Relaxed structures: Fm-3m Ni(111) on P-3m1 PtTe2(0001)

3 cells of Ni(111) on 1 of PtTe2(0001), with [11-2] along [11-20]; the film is strained by −4.9% and −4.9% in the plane and +5.3% along its normal. The learned potential PET-MAD placed the film on the substrate, for up to three pairs of terminations. DFT then relaxed up to 6 Å on each side of the interface, with the rest of the substrate held and the rest of the film rigid, and the same atoms of each slab alone.

The interface (Ni18Pt3Te6), relaxed in r2SCAN+rVV10:
27
Lattice="4.0424 0 0 -2.0212 3.5008 0 0 0 40.32" pbc="T T F"
Te 2.017 1.163 7.081
Pt 2.018 3.496 8.463
Te -0.004 2.33 9.822
Te 2.021 1.167 12.472
Pt 0 0 13.834
Te 0 2.334 15.197
Te 2.027 1.16 17.738
Pt -2.014 3.493 19.072
Te 0.012 2.326 20.535
Ni -0.655 1.141 22.749
Ni 1.368 2.305 22.748
Ni -0.651 3.476 22.749
Ni 0.693 1.131 24.81
Ni 2.709 2.304 24.81
Ni 0.696 3.472 24.81
Ni 2.039 1.133 26.869
Ni 0.018 2.3 26.864
Ni 2.039 3.467 26.872
Ni 3.385 1.131 28.924
Ni 1.364 2.298 28.924
Ni -0.657 3.465 28.924
Ni 0.69 1.131 31.033
Ni 2.711 2.298 31.033
Ni 0.69 3.465 31.033
Ni 2.038 1.131 33.143
Ni 0.016 2.298 33.143
Ni 2.038 3.465 33.143

The strained slab of Fm-3m Ni(111) alone (Ni18), relaxed in r2SCAN+rVV10:
18
Lattice="4.0424 0 0 -2.0212 3.5008 0 0 0 24" pbc="T T F"
Ni -0.653 1.138 6.876
Ni 1.369 2.305 6.876
Ni -0.653 3.472 6.876
Ni 0.691 1.131 8.923
Ni 2.712 2.298 8.923
Ni 0.691 3.465 8.923
Ni 2.039 1.132 10.988
Ni 0.018 2.299 10.988
Ni 2.039 3.466 10.988
Ni -0.654 1.135 13.055
Ni 1.367 2.302 13.055
Ni -0.654 3.469 13.055
Ni 0.694 1.135 15.165
Ni -1.328 2.302 15.165
Ni 0.694 3.469 15.165
Ni 2.041 1.135 17.274
Ni 0.02 2.302 17.274
Ni -2.001 3.469 17.274
